Relaxed structures from a DFT study of Se on O's site in SiO2 (P3221)

They can include metastable forms and reference structures, such as a clean host or a free molecule. Learned potentials proposed many of the starting structures, and made any amorphous part.

A periodic cell (O95SeSi48, charge +1, net moment 1 μB), relaxed in HSE06:
144
Lattice="-12.4556 4.3147 0 -2.4911 -12.9442 0 7.4733 4.3147 10.9336" pbc="T T T"
Si -13.669 -6.373 0.018
Si -8.647 -6.384 0.024
Si -8.645 2.235 0
Si -1.238 -2.086 0.102
O -9.673 -1.688 0.608
O -4.739 -10.442 0.7
O -12.231 -6.111 0.682
O -2.238 -6.12 0.701
O -4.7 -1.784 0.707
O -12.2 2.481 0.651
O -7.239 2.522 0.73
O -7.234 -6.128 0.754
O -2.261 -11.181 1.143
O -9.734 -6.834 1.124
O -4.725 -6.806 1.136
O -7.215 -2.467 1.083
O -12.152 -2.405 1.058
O -9.726 1.754 1.092
O -4.744 1.788 1.113
O -2.218 -2.342 1.347
Si -3.688 -10.885 1.832
Si -11.166 -6.564 1.803
Si -1.122 -6.567 1.774
Si -8.655 -2.198 1.756
Si -11.149 2.036 1.796
Si -6.156 2.058 1.837
Si -6.143 -6.57 1.852
Si -3.71 -2.168 1.913
O -1.492 -8.015 2.398
O -9.203 -3.566 2.411
O -11.635 -7.929 2.513
O 0.802 -3.631 2.513
O -6.585 -7.937 2.585
O -4.188 -3.553 2.582
O -6.638 0.701 2.554
O -1.723 0.745 2.597
O -3.522 -9.67 2.887
O -11.06 -5.38 2.893
O -8.529 -1.082 2.912
O 1.438 -1.107 2.894
O -1.038 -5.463 2.957
O -6.013 -5.412 2.976
O -3.684 -0.998 3.019
O -5.987 3.212 2.956
Si -2.484 -8.618 3.508
Si -10.116 -4.256 3.547
Si -0.114 -4.323 3.645
Si -7.602 0.011 3.648
Si -10.095 4.317 3.61
Si -7.565 -8.618 3.668
Si -5.131 -4.265 3.667
Si -2.661 0.04 3.706
O -3.324 -7.344 4.081
O -8.519 -7.497 4.324
O -11.035 -3.162 4.286
O -1.07 -3.233 4.348
O -8.55 1.12 4.33
O 1.411 1.12 4.282
O -6.084 -3.21 4.403
O -3.565 1.142 4.454
O -9.164 -4.953 4.648
O -1.683 -9.294 4.728
O 0.825 -4.985 4.781
O -4.156 -4.934 4.8
O -6.701 -0.689 4.79
O -1.716 -0.713 4.771
O -9.181 3.635 4.751
O -4.17 3.67 4.85
Si -3.413 -6.259 5.245
Si 1.342 -6.358 5.443
Si -8.731 -6.306 5.38
Si 1.272 2.258 5.411
Si -1.212 -2.075 5.466
Si -6.192 -2.034 5.509
Si -8.697 2.268 5.452
Si -3.73 2.284 5.564
O -7.313 -5.966 6.118
O -2.092 -6.013 6.098
O -9.679 -1.819 6.134
O -4.752 -1.773 6.183
O 0.202 -1.794 6.178
O -7.28 2.526 6.178
O 2.672 2.518 6.152
O -2.318 2.55 6.305
O 0.183 1.78 6.495
O -7.285 6.179 6.51
O 0.319 -6.854 6.597
O -2.279 -2.559 6.578
O 2.694 -2.519 6.564
O -7.217 -2.506 6.661
O -4.808 1.855 6.678
Se -4.6 -7.531 6.764
Si -1.098 -6.559 7.28
Si -8.673 -2.28 7.309
Si -3.689 -2.263 7.293
Si 1.284 -2.243 7.287
Si -6.272 2.022 7.329
Si -1.171 2.013 7.319
Si 3.754 2.066 7.254
Si -6.544 -6.487 7.404
O -1.696 -7.913 7.921
O 3.298 -7.979 7.981
O -4.196 -3.633 7.988
O 0.817 -3.606 8.006
O -6.742 0.616 7.954
O -1.634 0.631 7.986
O 3.329 0.685 7.962
O -4.748 5.189 8.05
O -6.094 -5.376 8.433
O -1.023 -5.427 8.413
O -3.531 -1.129 8.427
O 1.434 -1.08 8.395
O 3.877 3.213 8.378
O 3.843 -5.46 8.454
O -6.231 3.106 8.531
O -0.94 3.131 8.464
Si 2.36 -8.672 9.1
Si -5.105 -4.293 9.137
Si -0.092 -4.314 9.127
Si -7.652 -0.036 9.121
Si -2.578 -0.031 9.118
Si 2.396 0.006 9.095
Si -0.039 4.304 9.11
Si -5.357 4.255 9.226
O 1.451 -7.567 9.834
O -6.056 -3.218 9.839
O 3.902 -3.22 9.825
O -3.494 1.106 9.795
O 1.48 1.131 9.799
O -1.002 5.402 9.8
O -1.039 -3.235 9.851
O 6.183 0.891 10.132
O -4.134 3.635 10.071
O -4.169 -5.047 10.203
O 0.846 -5.028 10.222
O -6.702 -0.71 10.237
O -1.643 -0.708 10.239
O 3.321 -0.693 10.216
O 5.792 3.511 10.169
O 0.943 3.675 10.211
Si 1.312 -6.394 10.932
Si 3.804 -2.052 10.931
Si -3.621 2.315 10.851
Si 1.358 2.284 10.919

A periodic cell (O95SeSi48), relaxed in HSE06:
144
Lattice="-12.4556 4.3147 0 -2.4911 -12.9442 0 7.4733 4.3147 10.9336" pbc="T T T"
Si -8.694 -6.369 0.007
Si -6.216 -2.054 0.012
Si -11.175 -2.042 0.017
Si -8.598 2.224 0.003
Se -12.122 3.184 0.521
O -4.732 -10.478 0.55
O -12.201 -6.061 0.748
O -7.273 -6.12 0.719
O -2.286 -6.081 0.719
O -9.768 -1.777 0.749
O -4.809 -1.793 0.744
O -7.15 2.489 0.657
O -2.244 -11.042 1.092
O -9.746 -6.884 1.119
O -4.778 -6.804 1.1
O -2.382 -2.714 1.085
O -12.257 -2.533 1.107
O -7.286 -2.508 1.123
O -9.542 1.652 1.19
O -4.691 1.8 1.152
Si -3.706 -10.851 1.737
Si -11.153 -6.594 1.849
Si -6.198 -6.584 1.828
Si -1.219 -6.58 1.819
Si -3.746 -2.305 1.841
Si -6.133 2.042 1.828
Si -8.691 -2.236 1.854
Si -10.953 1.932 1.922
O -11.63 0.573 2.445
O -11.679 -7.962 2.529
O -6.655 -7.961 2.531
O -1.71 -7.952 2.499
O -6.618 0.679 2.541
O -1.677 0.736 2.466
O -9.163 -3.606 2.554
O -4.267 -3.624 2.588
O -3.671 -9.665 2.831
O -3.489 -1.129 2.906
O -6.047 3.208 2.942
O -10.981 -5.46 2.981
O -1.074 -5.456 2.967
O -6.096 -5.449 2.969
O -8.534 -1.076 2.965
O -10.734 2.913 3.181
Si -2.67 -8.653 3.587
Si -0.105 -4.353 3.624
Si -2.564 -0.003 3.586
Si -7.586 -8.649 3.656
Si -10.066 -4.331 3.672
Si -5.179 -4.346 3.697
Si -7.57 0.012 3.664
Si -10.009 4.246 3.71
O -1.003 -3.21 4.312
O 1.323 0.932 4.289
O -3.521 1.071 4.306
O -8.509 -7.544 4.379
O -3.548 -7.548 4.356
O -6.121 -3.259 4.418
O -11.015 -3.245 4.388
O -8.477 1.153 4.354
O -1.755 -9.457 4.641
O 0.85 -5.021 4.738
O -1.598 -0.682 4.686
O -9.104 -5.009 4.771
O -4.222 -5.043 4.792
O -6.662 -0.713 4.788
O -4.168 3.578 4.766
O -9.007 3.733 4.869
Si -1.148 -2.043 5.42
Si 1.24 2.141 5.356
Si -3.658 2.206 5.438
Si -8.644 -6.376 5.486
Si -3.697 -6.401 5.478
Si 1.31 -6.377 5.474
Si -6.203 -2.079 5.516
Si -8.598 2.297 5.49
O 2.725 2.357 5.928
O 0.265 -1.797 6.149
O -2.237 2.476 6.147
O -7.226 -6.117 6.198
O -2.275 -6.104 6.171
O -4.766 -1.854 6.202
O -9.739 -1.797 6.21
O -7.165 2.514 6.181
O -2.241 -2.473 6.525
O -4.704 1.686 6.549
O -4.747 -6.897 6.597
O 0.221 -6.808 6.575
O 2.764 -2.491 6.581
O 0.248 1.755 6.566
O -7.242 6.146 6.601
O -7.261 -2.511 6.651
Si 3.723 2.091 7.158
Si -6.148 -6.551 7.315
Si -1.196 -6.545 7.285
Si -8.688 -2.255 7.346
Si -3.641 -2.251 7.289
Si 1.331 -2.236 7.275
Si -6.11 1.985 7.27
Si -1.17 2.041 7.275
O -1.655 -7.914 7.991
O 0.845 -3.588 8.006
O -6.669 0.643 7.951
O -1.638 0.7 8.029
O 3.287 0.804 8.023
O 3.272 -7.927 8.065
O -4.021 -3.616 8.056
O 3.66 3.429 8.056
O -4.171 5.074 8.078
O -5.956 -5.333 8.348
O -1.058 -5.371 8.38
O -3.529 -1.065 8.379
O 1.451 -1.057 8.366
O -5.92 3.114 8.393
O -1.035 3.226 8.357
O 3.899 -5.415 8.463
Si 2.119 -8.602 8.972
Si -5.019 -4.287 9.136
Si -0.128 -4.27 9.1
Si -7.592 0.014 9.113
Si -2.609 0.024 9.124
Si 2.364 0.044 9.103
Si -5.104 4.285 9.121
Si -0.108 4.32 9.084
O 1.256 -7.461 9.708
O -1.078 -3.16 9.776
O 3.939 -3.18 9.807
O -5.926 -3.121 9.792
O -3.546 1.145 9.806
O 1.396 1.098 9.838
O -6.209 5.264 9.764
O -1.05 5.426 9.775
O 5.251 3.377 10.078
O 3.304 -0.667 10.205
O -6.612 -0.628 10.219
O 0.8 3.623 10.22
O -4.15 -5.03 10.284
O 0.763 -4.957 10.257
O -1.724 -0.675 10.278
O -4.175 3.657 10.278
Si 5.984 2.145 10.799
Si 1.26 -6.354 10.885
Si -6.126 -1.988 10.926
Si 3.776 -2.028 10.925

A periodic cell (O95SeSi48, charge +1, net moment 1 μB), relaxed in DD-r2SCAN (41.7% exact exchange):
144
Lattice="-12.2604 4.2471 0 -2.4521 -12.7414 0 7.3562 4.2471 10.7833" pbc="T T T"
Si -6.046 -10.52 -0.001
Si -13.432 -6.251 0.021
Si -8.49 -6.265 0.037
Si -3.587 -6.251 -0.001
Si -8.487 2.218 0.004
Si -1.204 -2.025 0.1
O -4.606 -10.291 0.645
O -11.979 -6.018 0.634
O -9.465 -1.667 0.569
O -11.964 2.436 0.607
O -7.062 -6.035 0.716
O -2.141 -6.03 0.654
O -4.567 -1.757 0.658
O -7.071 2.479 0.691
O -11.899 -2.38 1.096
O -7.045 -2.44 1.119
O -9.524 1.721 1.113
O -4.611 1.754 1.142
O -2.167 -11.005 1.17
O -9.523 -6.738 1.16
O -4.59 -6.705 1.161
O -2.132 -2.324 1.361
Si -8.499 -2.192 1.739
Si -3.61 -10.741 1.807
Si -10.97 -6.489 1.783
Si -6.02 -6.5 1.834
Si -1.079 -6.494 1.757
Si -10.959 1.978 1.771
Si -6.036 1.998 1.819
Si -3.629 -2.169 1.88
O -1.477 -7.935 2.342
O -9.075 -3.554 2.349
O -11.472 -7.852 2.443
O 0.773 -3.62 2.443
O -6.489 -7.868 2.517
O -4.141 -3.552 2.493
O -6.547 0.641 2.485
O -1.71 0.687 2.527
O -3.491 -9.553 2.882
O -10.909 -5.339 2.893
O -8.417 -1.109 2.913
O 1.391 -1.132 2.892
O -5.928 -5.384 2.987
O -1.038 -5.419 2.954
O -3.638 -1.04 3.01
O -5.909 3.116 2.962
Si -2.465 -8.487 3.464
Si -9.982 -4.193 3.502
Si -7.458 -8.493 3.626
Si -0.129 -4.259 3.598
Si -5.06 -4.207 3.616
Si -7.5 0.004 3.603
Si -9.961 4.245 3.563
Si -2.641 0.03 3.654
O -3.28 -7.193 3.989
O -8.391 -7.346 4.233
O -10.887 -3.076 4.196
O -8.429 1.136 4.24
O 1.369 1.138 4.191
O -1.073 -3.151 4.259
O -5.995 -3.129 4.312
O -3.545 1.151 4.345
O -9.044 -4.838 4.627
O -1.685 -9.116 4.707
O -9.056 3.613 4.723
O 0.802 -4.869 4.752
O -4.072 -4.813 4.755
O -1.708 -0.666 4.751
O -6.607 -0.645 4.764
O -4.11 3.643 4.824
Si -3.323 -6.132 5.159
Si -8.577 -6.188 5.312
Si 1.272 2.24 5.343
Si 1.343 -6.237 5.371
Si -6.073 -1.988 5.438
Si -1.175 -2.026 5.397
Si -8.54 2.252 5.382
Si -3.653 2.251 5.487
O -7.156 -5.866 6.017
O -2 -5.926 5.992
O -9.471 -1.791 6.013
O 2.689 2.485 6.026
O 0.253 -1.767 6.059
O -4.626 -1.747 6.073
O -7.112 2.489 6.062
O -2.223 2.468 6.174
O 0.374 -6.746 6.548
O -2.19 -2.528 6.531
O 2.707 -2.484 6.517
O 0.251 1.736 6.461
O -7.12 6.072 6.462
O -7.052 -2.48 6.604
O -4.683 1.811 6.624
Se -4.491 -7.416 6.661
Si -1.054 -6.483 7.191
Si -8.517 -2.271 7.207
Si -3.612 -2.257 7.202
Si 1.283 -2.236 7.191
Si -1.127 1.944 7.226
Si -6.154 1.964 7.23
Si 3.712 2.008 7.157
Si -6.431 -6.41 7.303
O 3.229 -7.897 7.835
O -1.663 -7.835 7.792
O -4.148 -3.626 7.845
O -6.651 0.565 7.814
O 3.251 0.63 7.816
O 0.788 -3.599 7.86
O -1.612 0.571 7.864
O -4.667 5.047 7.89
O -1.025 -5.385 8.343
O 1.393 -1.113 8.327
O 3.801 3.116 8.307
O 3.77 -5.418 8.37
O -6.024 -5.339 8.371
O -3.49 -1.16 8.359
O -6.146 3.013 8.447
O -0.942 3.047 8.379
Si 2.298 -8.531 8.977
Si -5.047 -4.231 9.017
Si -0.111 -4.247 9.009
Si -7.55 -0.04 8.997
Si -2.556 -0.037 9.008
Si 2.339 -0.002 8.975
Si -0.052 4.229 8.99
Si -5.293 4.187 9.096
O 1.395 -7.401 9.65
O -3.46 1.125 9.627
O 1.437 1.141 9.638
O -0.999 5.353 9.63
O -5.981 -3.129 9.67
O -1.042 -3.14 9.681
O 3.821 -3.139 9.657
O 6.058 0.939 9.929
O -4.097 3.616 9.988
O -4.116 -4.928 10.108
O 0.815 -4.902 10.132
O -6.609 -0.659 10.135
O 3.263 -0.646 10.113
O 5.679 3.522 10.088
O 0.908 3.647 10.116
O -1.639 -0.657 10.159
Si -3.544 2.296 10.711
Si 1.357 2.26 10.777

A periodic cell (O95SeSi48), relaxed in DD-r2SCAN (41.7% exact exchange):
144
Lattice="-12.2604 4.2471 0 -2.4521 -12.7414 0 7.3562 4.2471 10.7833" pbc="T T T"
Si -8.538 -6.238 0.007
Si -10.983 -1.977 0.012
Si -6.107 -2.001 0.014
Si -8.441 2.218 0.007
O -4.614 -10.294 0.505
Se -11.878 3.122 0.499
O -6.982 2.45 0.615
O -11.96 -5.961 0.701
O -7.105 -6.013 0.674
O -2.195 -5.974 0.671
O -4.69 -1.769 0.704
O -9.563 -1.729 0.693
O -2.167 -10.859 1.104
O -9.541 -6.771 1.137
O -4.649 -6.697 1.126
O -2.299 -2.674 1.115
O -12.009 -2.493 1.126
O -7.127 -2.48 1.145
O -9.335 1.646 1.218
O -4.564 1.777 1.171
Si -3.636 -10.696 1.706
Si -10.962 -6.511 1.821
Si -6.083 -6.502 1.804
Si -1.178 -6.492 1.791
Si -3.679 -2.293 1.826
Si -8.545 -2.218 1.824
Si -6.015 1.988 1.806
Si -10.754 1.879 1.918
O -1.7 -7.86 2.422
O -11.434 0.524 2.404
O -1.682 0.688 2.381
O -11.512 -7.878 2.455
O -6.57 -7.878 2.457
O -9.055 -3.582 2.476
O -4.226 -3.614 2.52
O -6.524 0.627 2.475
O -3.63 -9.554 2.828
O -3.462 -1.149 2.917
O -5.971 3.117 2.941
O -10.836 -5.414 2.977
O -6.023 -5.41 2.974
O -1.067 -5.398 2.956
O -8.421 -1.093 2.958
O -10.591 2.842 3.183
Si -2.647 -8.511 3.533
Si -2.549 0.005 3.535
Si -7.489 -8.511 3.607
Si -9.94 -4.26 3.621
Si -0.118 -4.28 3.582
Si -7.47 0.012 3.615
Si -5.125 -4.281 3.656
Si -9.871 4.183 3.66
O -3.515 -7.381 4.248
O -1.001 -3.11 4.212
O 1.291 0.962 4.205
O -3.49 1.101 4.215
O -8.4 -7.383 4.28
O -10.876 -3.154 4.295
O -6.052 -3.17 4.327
O -8.362 1.172 4.261
O -1.738 -9.255 4.617
O -8.982 -4.883 4.738
O 0.808 -4.9 4.729
O -1.582 -0.615 4.651
O -4.117 3.571 4.74
O -4.176 -4.919 4.774
O -6.576 -0.662 4.762
O -8.876 3.713 4.825
Si -1.103 -1.975 5.34
Si 1.244 2.142 5.287
Si -3.619 -6.279 5.401
Si 1.303 -6.257 5.409
Si -8.493 -6.248 5.407
Si -6.091 -2.024 5.445
Si -3.579 2.203 5.367
Si -8.44 2.286 5.413
O 2.735 2.338 5.815
O -2.182 -6.013 6.045
O 0.321 -1.755 6.025
O -2.142 2.446 6.021
O -7.059 -6.016 6.067
O -9.531 -1.774 6.086
O -4.639 -1.817 6.075
O -6.993 2.481 6.05
O -4.619 -6.801 6.537
O 0.274 -6.708 6.543
O -2.146 -2.418 6.47
O 2.778 -2.445 6.53
O -4.57 1.674 6.508
O 0.304 1.741 6.517
O -7.081 6.058 6.546
O -7.094 -2.475 6.607
Si 3.682 2.033 7.061
Si -6.032 -6.47 7.207
Si -1.161 -6.463 7.193
Si -8.534 -2.241 7.249
Si -3.561 -2.227 7.185
Si 1.33 -2.222 7.174
Si -5.996 1.939 7.171
Si -1.13 1.993 7.176
O 0.811 -3.576 7.85
O -6.585 0.599 7.8
O -1.654 -7.827 7.855
O 3.199 -7.838 7.927
O -3.962 -3.594 7.903
O -1.625 0.648 7.874
O 3.218 0.73 7.86
O -4.132 4.957 7.924
O 3.578 3.318 8.007
O -5.868 -5.282 8.259
O -1.071 -5.318 8.305
O -3.494 -1.08 8.302
O 1.404 -1.088 8.301
O -5.866 3.033 8.321
O -1.046 3.137 8.289
O 3.815 -5.358 8.378
Si 2.06 -8.463 8.865
Si -4.946 -4.215 9.005
Si -0.151 -4.197 8.972
Si -7.494 0.021 8.983
Si -2.585 0.032 8.997
Si 2.304 0.042 8.977
Si -5.06 4.226 8.996
Si -0.135 4.255 8.97
O 1.212 -7.295 9.545
O -1.077 -3.059 9.603
O 3.859 -3.085 9.636
O -5.841 -3.035 9.62
O -3.504 1.178 9.629
O -6.145 5.235 9.59
O -1.064 5.379 9.619
O 1.355 1.13 9.657
O 5.153 3.386 10.015
O 0.732 -4.831 10.149
O -6.52 -0.574 10.102
O 3.231 -0.608 10.109
O 0.763 3.611 10.128
O -4.074 -4.903 10.169
O -1.71 -0.615 10.172
O -4.143 3.647 10.171
Si 1.254 -6.222 10.736
Si 5.894 2.139 10.667
Si 3.735 -1.968 10.778
Si -6.012 -1.931 10.77

A periodic cell (O95SeSi48, charge +1, net moment 1 μB), relaxed in r2SCAN:
144
Lattice="-12.2978 4.2601 0 -2.4596 -12.7802 0 7.3787 4.2601 10.8319" pbc="T T T"
Si -6.062 -10.537 0
Si -13.465 -6.26 0.019
Si -8.511 -6.268 0.034
Si -6.015 -1.988 0
Si -8.507 2.239 0.003
Si -1.202 -2.013 0.097
O -4.594 -10.31 0.622
O -11.988 -6.028 0.616
O -2.125 -6.04 0.636
O -4.555 -1.758 0.641
O -9.473 -1.67 0.555
O -11.977 2.457 0.589
O -7.057 -6.033 0.69
O -7.063 2.499 0.668
O -11.913 -2.41 1.128
O -9.527 1.72 1.139
O -2.148 -11.046 1.195
O -9.523 -6.766 1.188
O -4.581 -6.744 1.182
O -7.043 -2.461 1.154
O -4.597 1.751 1.174
O -2.111 -2.346 1.382
Si -3.617 -10.784 1.812
Si -10.996 -6.52 1.791
Si -6.035 -6.53 1.836
Si -1.08 -6.525 1.769
Si -8.523 -2.212 1.752
Si -10.987 1.978 1.778
Si -6.05 1.994 1.828
Si -3.63 -2.194 1.886
O -1.494 -7.983 2.346
O -9.107 -3.596 2.346
O -11.507 -7.908 2.43
O -11.524 0.603 2.43
O -6.525 -7.92 2.494
O -4.152 -3.601 2.476
O -6.575 0.613 2.469
O -1.721 0.658 2.511
O -3.529 -9.602 2.919
O -10.963 -5.377 2.934
O 1.372 -1.15 2.929
O -8.471 -1.13 2.95
O -5.965 -5.423 3.021
O -1.061 -5.448 2.985
O -3.665 -1.071 3.044
O -5.957 3.107 3.001
Si -2.494 -8.515 3.489
Si -10.026 -4.208 3.524
Si -7.496 -8.517 3.638
Si -0.139 -4.269 3.613
Si -5.082 -4.226 3.63
Si -7.536 0.003 3.618
Si -10 4.258 3.58
Si -2.659 0.026 3.668
O -3.324 -7.203 3.993
O -8.44 -7.351 4.232
O -10.947 -3.07 4.197
O -8.474 1.159 4.238
O 1.358 1.164 4.187
O -6.032 -3.124 4.303
O -1.096 -3.141 4.257
O -3.58 1.168 4.338
O -9.078 -4.824 4.679
O -1.706 -9.119 4.76
O 0.804 -4.854 4.792
O -4.086 -4.802 4.798
O -6.63 -0.621 4.803
O -1.714 -0.637 4.796
O -9.086 3.654 4.769
O -4.123 3.68 4.856
Si -3.342 -6.147 5.195
Si -8.597 -6.198 5.342
Si 1.353 -6.244 5.394
Si -1.17 -2.02 5.423
Si -8.556 2.27 5.408
Si 1.285 2.256 5.371
Si -6.084 -1.987 5.457
Si -3.655 2.268 5.505
O -7.148 -5.875 6.028
O -1.983 -5.938 6.005
O -9.473 -1.784 6.014
O 2.727 2.512 6.033
O 0.285 -1.761 6.064
O -4.614 -1.743 6.075
O -7.101 2.509 6.068
O -2.193 2.482 6.165
O 0.288 1.719 6.518
O -7.115 6.079 6.519
O 0.402 -6.769 6.601
O -7.048 -2.502 6.648
O -2.168 -2.544 6.585
O 2.748 -2.5 6.573
Se -4.479 -7.456 6.705
O -4.663 1.814 6.677
Si -1.05 -6.511 7.228
Si -8.535 -2.286 7.235
Si -3.619 -2.275 7.232
Si 1.296 -2.254 7.225
Si 3.729 2.008 7.194
Si -6.432 -6.451 7.328
Si -1.12 1.935 7.256
Si -6.16 1.964 7.262
O -1.656 -7.89 7.814
O -9.065 -3.684 7.848
O -6.665 0.542 7.827
O 3.25 0.607 7.832
O -4.169 -3.667 7.852
O 0.787 -3.641 7.871
O -1.631 0.545 7.874
O -4.677 5.021 7.888
O -6.066 -5.38 8.438
O -1.054 -5.417 8.406
O 3.768 -5.448 8.421
O -3.529 -1.182 8.419
O 1.373 -1.136 8.39
O -0.961 3.037 8.436
O 3.793 3.11 8.372
O -6.183 3.005 8.507
Si 2.292 -8.548 9.02
Si -0.126 -4.255 9.049
Si -7.578 -0.038 9.033
Si -2.584 -0.035 9.047
Si 2.331 -0.002 9.019
Si -0.059 4.239 9.032
Si -5.075 -4.244 9.054
Si -5.317 4.203 9.134
O -3.501 1.147 9.644
O 1.37 -7.396 9.667
O -6.021 -3.12 9.688
O -1.069 -3.123 9.696
O 3.813 -3.131 9.673
O 1.413 1.159 9.663
O -1.022 5.385 9.651
O 6.055 0.977 9.934
O -4.118 3.658 10.067
O -4.129 -4.912 10.173
O 0.807 -4.882 10.206
O -6.629 -0.631 10.201
O -1.655 -0.624 10.226
O 3.268 -0.62 10.182
O 5.692 3.581 10.165
O 0.902 3.683 10.191
Si 3.786 -2.003 10.829
Si -3.556 2.309 10.764

A periodic cell (O95SeSi48), relaxed in r2SCAN:
144
Lattice="-12.2978 4.2601 0 -2.4596 -12.7802 0 7.3787 4.2601 10.8319" pbc="T T T"
Si -8.555 -6.245 0.004
Si -11.011 -1.97 0.007
Si -6.121 -2 0.013
Si -8.46 2.235 0.009
O -4.603 -10.312 0.489
Se -11.886 3.136 0.501
O -2.173 -5.983 0.649
O -6.975 2.464 0.593
O -11.968 -5.97 0.675
O -7.097 -6.017 0.653
O -4.679 -1.767 0.686
O -9.564 -1.718 0.668
O -2.149 -10.898 1.134
O -2.277 -2.694 1.141
O -9.541 -6.8 1.162
O -4.635 -6.732 1.155
O -12.015 -2.511 1.15
O -7.124 -2.504 1.17
O -4.55 1.772 1.195
O -9.333 1.649 1.25
Si -3.642 -10.738 1.718
Si -10.99 -6.541 1.825
Si -6.095 -6.533 1.812
Si -1.172 -6.52 1.797
Si -3.685 -2.312 1.834
Si -8.567 -2.235 1.828
Si -6.027 1.981 1.812
Si -10.779 1.878 1.937
O -11.553 -7.93 2.439
O -6.598 -7.93 2.442
O -1.705 -7.91 2.41
O -11.458 0.498 2.408
O -1.697 0.663 2.372
O -4.242 -3.659 2.505
O -9.095 -3.62 2.458
O -6.544 0.597 2.463
O -3.66 -9.602 2.868
O -10.896 -5.448 3.009
O -6.062 -5.449 3.012
O -1.089 -5.427 2.987
O -3.498 -1.172 2.958
O -8.469 -1.115 2.991
O -6.012 3.107 2.973
O 1.652 -1.421 3.229
Si -2.664 -8.533 3.55
Si -7.527 -8.537 3.621
Si -9.989 -4.272 3.632
Si -0.127 -4.292 3.603
Si -7.502 0.011 3.629
Si -2.574 0.005 3.554
Si -5.152 -4.296 3.672
Si -9.91 4.2 3.677
O -3.548 -7.378 4.238
O -1.026 -3.099 4.207
O 1.282 0.991 4.208
O -3.53 1.122 4.216
O -8.454 -7.389 4.273
O -6.093 -3.161 4.319
O -10.939 -3.145 4.287
O -8.406 1.19 4.26
O -1.743 -9.245 4.669
O -1.595 -0.587 4.697
O -9.019 -4.869 4.778
O -4.192 -4.902 4.821
O 0.798 -4.888 4.785
O -6.599 -0.636 4.805
O -4.135 3.613 4.783
O -8.901 3.751 4.86
Si 1.259 2.168 5.318
Si -8.517 -6.257 5.427
Si -3.623 -6.285 5.424
Si 1.309 -6.27 5.436
Si -1.101 -1.97 5.366
Si -3.585 2.224 5.393
Si -8.458 2.303 5.435
Si -6.102 -2.022 5.467
O 2.77 2.368 5.831
O -2.16 -6.023 6.048
O 0.349 -1.747 6.031
O -2.12 2.467 6.022
O -7.057 -6.026 6.064
O -9.533 -1.777 6.086
O -4.624 -1.811 6.073
O -6.986 2.5 6.053
O -2.123 -2.439 6.524
O -4.606 -6.835 6.583
O 0.302 -6.748 6.6
O 2.813 -2.458 6.582
O -4.555 1.681 6.568
O 0.334 1.743 6.572
O -7.079 6.069 6.597
O -7.086 -2.497 6.656
Si 3.7 2.025 7.101
Si -6.047 -6.504 7.232
Si -1.16 -6.496 7.226
Si -3.566 -2.244 7.216
Si 1.34 -2.24 7.207
Si -6.01 1.94 7.205
Si -1.129 1.99 7.207
Si -8.553 -2.262 7.278
O -6.61 0.574 7.81
O -1.672 -7.881 7.869
O 3.209 -7.894 7.941
O -3.982 -3.635 7.912
O 0.811 -3.62 7.858
O -1.636 0.618 7.88
O 3.225 0.689 7.867
O -4.153 4.936 7.926
O 3.571 3.295 8.089
O -5.911 -5.32 8.313
O -1.098 -5.353 8.365
O 3.805 -5.391 8.43
O -3.53 -1.102 8.361
O 1.382 -1.117 8.367
O -5.921 3.027 8.387
O -1.079 3.125 8.353
Si 2.061 -8.488 8.915
Si -4.973 -4.232 9.042
Si -0.161 -4.211 9.011
Si -7.529 0.021 9.018
Si -2.604 0.032 9.033
Si 2.298 0.037 9.018
Si -5.094 4.242 9.034
Si -0.154 4.265 9.014
O 1.198 -7.293 9.567
O -1.098 -3.05 9.622
O -5.884 -3.034 9.641
O -3.533 1.201 9.646
O -6.185 5.282 9.606
O -1.097 5.409 9.647
O 3.847 -3.079 9.655
O 1.337 1.152 9.673
O 5.175 3.443 10.11
O -4.079 -4.89 10.229
O 0.732 -4.816 10.217
O -6.545 -0.55 10.164
O -1.717 -0.588 10.236
O 3.235 -0.583 10.18
O 0.757 3.649 10.198
O -4.167 3.687 10.235
Si 5.925 2.162 10.726
Si 1.266 -6.228 10.785
Si 3.753 -1.967 10.826
Si -6.026 -1.929 10.815
